Relaxed structures: I4/mmm Bi2O2Se(112) on P63/mmc K3As(0001)

3 cells of Bi2O2Se(112) on 4 of K3As(0001), with [1-10] along [11-20]; the film is strained by +4.8% and −0.8% in the plane and −1.2% along its normal. The learned potential PET-MAD placed the film on the substrate, for up to three pairs of terminations. DFT then relaxed up to 6 Å on each side of the interface, with the rest of the substrate held and the rest of the film rigid, and the same atoms of each slab alone.

The interface (20 As, 54 Bi, 60 K, 54 O and 27 Se atoms), relaxed in r2SCAN+rVV10:
215
Lattice="5.7547 0 0 0 19.9351 0 0 0 60.48" pbc="T T F"
K 0.006 3.327 7.179
K 2.884 8.311 7.179
K 0.006 13.295 7.179
K 2.884 18.279 7.179
K 0.006 0.001 8.937
As 2.871 1.655 8.932
K 2.884 4.985 8.937
As 5.748 6.639 8.932
K 0.006 9.969 8.937
As 2.871 11.622 8.932
K 2.884 14.953 8.937
As 5.748 16.606 8.932
K 5.753 3.322 10.677
K 2.876 8.306 10.677
K 5.753 13.289 10.677
K 2.876 18.273 10.677
K 2.877 1.661 12.361
K 0 6.645 12.361
K 2.877 11.629 12.361
K 0 16.613 12.361
K 0 0 14.071
As 0 3.322 14.071
K 2.877 4.984 14.071
As 2.877 8.306 14.071
K 0 9.968 14.071
As 0 13.29 14.071
K 2.877 14.951 14.071
As 2.877 18.274 14.071
K 2.877 1.661 15.78
K 0 6.645 15.78
K 2.877 11.629 15.78
K 0 16.613 15.78
K 0 3.322 17.446
K 2.877 8.306 17.446
K 0 13.29 17.446
K 2.877 18.274 17.446
K 0 0 19.155
As 2.877 1.661 19.155
K 2.877 4.984 19.155
As 0 6.645 19.155
K 0 9.968 19.155
As 2.877 11.629 19.155
K 2.877 14.951 19.155
As 0 16.613 19.155
K 0 3.322 20.865
K 2.877 8.306 20.865
K 0 13.29 20.865
K 2.877 18.274 20.865
K 2.877 1.661 22.531
K 0 6.645 22.531
K 2.877 11.629 22.531
K 0 16.613 22.531
K 0 0 24.241
As 0 3.322 24.241
K 2.877 4.984 24.241
As 2.877 8.306 24.241
K 0 9.968 24.241
As 0 13.29 24.241
K 2.877 14.951 24.241
As 2.877 18.274 24.241
K 2.877 1.661 25.95
K 0 6.645 25.95
K 2.877 11.629 25.95
K 0 16.613 25.95
K 0.04 13.016 27.706
K 2.651 18.365 27.722
K 2.901 8.568 27.845
K 0.155 3.339 27.871
K 2.808 14.846 28.257
As 5.705 16.413 29.003
As 3.017 11.745 29.186
As 0.243 6.9 29.543
As 2.391 1.481 29.639
K 5.33 19.383 29.993
K 3.09 5.159 30.069
K 0.288 10.54 30.319
K 4.953 14.072 31.141
K 2.84 16.667 31.074
K 5.048 2.683 31.34
K 3.626 8.98 31.278
Bi 2.157 0.369 32.201
Bi 0.721 6.609 32.27
Bi 1.927 13.159 33.004
Se 4.247 5.138 33.109
O 5.468 8.348 33.053
O 3.188 14.872 33.113
Se 4.579 18.489 33.087
O 0.598 1.645 33.238
O 3.357 1.817 33.172
O 2.426 8.16 33.303
Se 4.397 11.664 33.304
O 0.428 14.874 33.366
Bi 1.169 9.773 34.042
Bi 1.815 3.384 34.13
Bi 1.549 16.72 34.149
Bi 4.843 0.976 34.675
Bi 3.88 7.595 34.782
Bi 4.606 14.431 34.828
O 3.073 2.733 35.746
O 0.284 2.828 35.688
O 5.724 9.293 35.749
O 2.771 9.421 35.701
Se 1.584 12.723 35.739
O 0.147 16.147 35.714
O 2.968 16.064 35.686
Se 1.556 6.003 35.809
Se 1.524 19.265 35.794
Bi 4.254 11.008 36.436
Bi 4.529 4.415 36.525
Bi 4.475 17.827 36.562
Bi 1.663 2.157 37.442
Bi 1.375 8.779 37.497
Bi 1.638 15.46 37.477
Se 4.425 0.503 38.226
O 0.108 3.827 38.221
O 2.987 3.827 38.22
Se 4.425 7.148 38.226
O 0.108 10.472 38.221
O 2.987 10.473 38.22
Se 4.425 13.793 38.226
O 0.108 17.117 38.221
O 2.987 17.117 38.22
Bi 1.55 5.519 38.951
Bi 1.55 12.164 38.951
Bi 1.55 18.809 38.951
Bi 4.426 3.258 39.961
Bi 4.426 9.903 39.961
Bi 4.426 16.548 39.961
Se 1.547 1.619 40.702
O 0.11 4.944 40.697
O 2.986 4.944 40.697
Se 1.547 8.264 40.702
O 0.11 11.589 40.697
O 2.986 11.589 40.697
Se 1.547 14.909 40.702
O 0.11 18.234 40.697
O 2.986 18.234 40.697
Bi 4.427 6.635 41.427
Bi 4.427 13.28 41.427
Bi 4.427 19.925 41.427
Bi 1.548 4.374 42.437
Bi 1.548 11.019 42.437
Bi 1.548 17.664 42.437
Se 4.425 2.736 43.178
O 0.108 6.06 43.174
O 2.987 6.061 43.173
Se 4.425 9.381 43.178
O 0.108 12.705 43.174
O 2.987 12.706 43.173
Se 4.425 16.026 43.178
O 0.108 19.35 43.174
O 2.987 19.351 43.173
Bi 1.55 1.107 43.904
Bi 1.55 7.752 43.904
Bi 1.55 14.397 43.904
Bi 4.426 5.491 44.914
Bi 4.426 12.136 44.914
Bi 4.426 18.781 44.914
O 0.11 0.532 45.649
O 2.986 0.532 45.65
O 0.11 7.177 45.649
O 2.986 7.177 45.65
O 0.11 13.822 45.649
O 2.986 13.822 45.65
Se 1.547 3.853 45.655
Se 1.547 10.497 45.655
Se 1.547 17.142 45.655
Bi 4.427 2.223 46.38
Bi 4.427 8.868 46.38
Bi 4.427 15.514 46.38
Bi 1.548 6.607 47.39
Bi 1.548 13.252 47.39
Bi 1.548 19.897 47.39
O 0.108 1.648 48.126
O 2.987 1.649 48.126
Se 4.425 4.969 48.131
O 0.108 8.293 48.126
O 2.987 8.294 48.126
Se 4.425 11.614 48.131
O 0.108 14.938 48.126
O 2.987 14.939 48.126
Se 4.425 18.259 48.131
Bi 1.55 3.34 48.856
Bi 1.55 9.985 48.856
Bi 1.55 16.63 48.856
Bi 4.427 1.129 49.918
Bi 4.427 7.774 49.918
Bi 4.427 14.419 49.918
O 0.158 2.733 50.619
O 2.938 2.736 50.618
Se 1.546 6.081 50.628
O 0.158 9.378 50.619
O 2.938 9.381 50.618
Se 1.546 12.726 50.628
O 0.158 16.023 50.619
O 2.938 16.026 50.618
Se 1.546 19.371 50.628
Bi 4.43 4.531 51.511
Bi 4.43 11.176 51.511
Bi 4.43 17.821 51.511
Bi 1.551 2.373 52.325
Bi 1.551 9.018 52.325
Bi 1.551 15.663 52.325
Se 4.423 0.428 52.961
O 0.214 4.007 53.018
O 2.886 4.009 53.019
Se 4.423 7.073 52.961
O 0.214 10.652 53.018
O 2.886 10.654 53.019
Se 4.423 13.718 52.961
O 0.214 17.297 53.018
O 2.886 17.299 53.019
Bi 1.552 5.697 53.317
Bi 1.552 12.342 53.317
Bi 1.552 18.987 53.317

The strained slab of I4/mmm Bi2O2Se(112) alone (54 Bi, 54 O and 27 Se atoms), relaxed in r2SCAN+rVV10:
135
Lattice="5.7547 0 0 0 19.9351 0 0 0 33.6" pbc="T T F"
Bi 1.557 6.469 6.64
Bi 1.554 13.115 6.64
Bi 1.556 19.759 6.64
O 0.22 1.505 6.941
O 2.886 1.506 6.94
O 0.22 8.15 6.941
O 2.887 8.152 6.94
O 0.218 14.796 6.941
O 2.885 14.797 6.94
Se 4.424 5.076 7.003
Se 4.425 11.721 7.003
Se 4.424 18.366 7.003
Bi 1.552 3.148 7.641
Bi 1.553 9.793 7.641
Bi 1.551 16.438 7.641
Bi 4.432 0.996 8.441
Bi 4.432 7.641 8.441
Bi 4.43 14.286 8.441
O 0.165 2.789 9.342
O 2.934 2.788 9.343
Se 1.547 6.066 9.326
O 0.166 9.435 9.342
O 2.934 9.433 9.343
Se 1.547 12.711 9.326
O 0.165 16.079 9.342
O 2.934 16.078 9.343
Se 1.547 19.356 9.326
Bi 4.427 4.391 10.012
Bi 4.428 11.036 10.012
Bi 4.427 17.681 10.013
Bi 1.55 2.235 11.134
Bi 1.55 8.88 11.134
Bi 1.549 15.525 11.134
Se 4.425 0.536 11.848
O 0.108 3.86 11.843
O 2.988 3.86 11.842
Se 4.425 7.181 11.848
O 0.108 10.505 11.843
O 2.988 10.505 11.842
Se 4.425 13.826 11.848
O 0.108 17.15 11.843
O 2.988 17.15 11.842
Bi 1.55 5.552 12.573
Bi 1.55 12.197 12.573
Bi 1.55 18.842 12.573
Bi 4.426 3.29 13.583
Bi 4.426 9.935 13.583
Bi 4.426 16.581 13.583
Se 1.547 1.652 14.324
O 0.11 4.977 14.319
O 2.986 4.977 14.319
Se 1.547 8.297 14.324
O 0.11 11.622 14.319
O 2.986 11.622 14.319
Se 1.547 14.942 14.324
O 0.11 18.267 14.319
O 2.986 18.267 14.319
Bi 4.427 0.023 15.049
Bi 4.427 6.668 15.049
Bi 4.427 13.313 15.049
Bi 1.548 4.407 16.059
Bi 1.548 11.052 16.059
Bi 1.548 17.697 16.059
Se 4.425 2.769 16.8
O 0.108 6.093 16.796
O 2.988 6.093 16.795
Se 4.425 9.414 16.8
O 0.108 12.738 16.796
O 2.988 12.739 16.795
Se 4.425 16.059 16.8
O 0.108 19.383 16.796
O 2.988 19.384 16.795
Bi 1.55 1.14 17.526
Bi 1.55 7.785 17.526
Bi 1.55 14.43 17.526
Bi 4.426 5.524 18.536
Bi 4.426 12.169 18.536
Bi 4.426 18.814 18.536
O 0.11 0.565 19.271
O 2.986 0.565 19.272
Se 1.547 3.885 19.277
O 0.11 7.21 19.271
O 2.986 7.21 19.272
Se 1.547 10.53 19.277
O 0.11 13.855 19.271
O 2.986 13.855 19.272
Se 1.547 17.175 19.277
Bi 4.427 2.256 20.002
Bi 4.427 8.901 20.002
Bi 4.427 15.546 20.002
Bi 1.548 6.64 21.012
Bi 1.548 13.285 21.012
Bi 1.548 19.93 21.012
O 0.108 1.681 21.748
O 2.988 1.682 21.748
O 0.108 8.326 21.748
O 2.988 8.327 21.748
O 0.108 14.971 21.748
O 2.988 14.972 21.748
Se 4.425 5.002 21.753
Se 4.425 11.647 21.753
Se 4.425 18.292 21.753
Bi 1.55 3.373 22.478
Bi 1.55 10.018 22.478
Bi 1.55 16.663 22.478
Bi 4.427 1.162 23.54
Bi 4.427 7.807 23.54
Bi 4.427 14.452 23.54
O 0.159 2.766 24.241
O 2.939 2.768 24.24
O 0.159 9.411 24.241
O 2.939 9.414 24.24
O 0.159 16.056 24.241
O 2.939 16.058 24.24
Se 1.546 6.114 24.25
Se 1.546 12.759 24.25
Se 1.546 19.404 24.25
Bi 4.43 4.564 25.133
Bi 4.43 11.209 25.133
Bi 4.43 17.854 25.133
Bi 1.552 2.405 25.947
Bi 1.552 9.05 25.947
Bi 1.552 15.695 25.947
Se 4.424 0.461 26.583
O 0.214 4.04 26.64
O 2.886 4.042 26.641
Se 4.424 7.106 26.583
O 0.214 10.685 26.64
O 2.886 10.687 26.641
Se 4.424 13.751 26.583
O 0.214 17.33 26.64
O 2.886 17.332 26.641
Bi 1.553 5.73 26.939
Bi 1.553 12.375 26.939
Bi 1.553 19.02 26.939
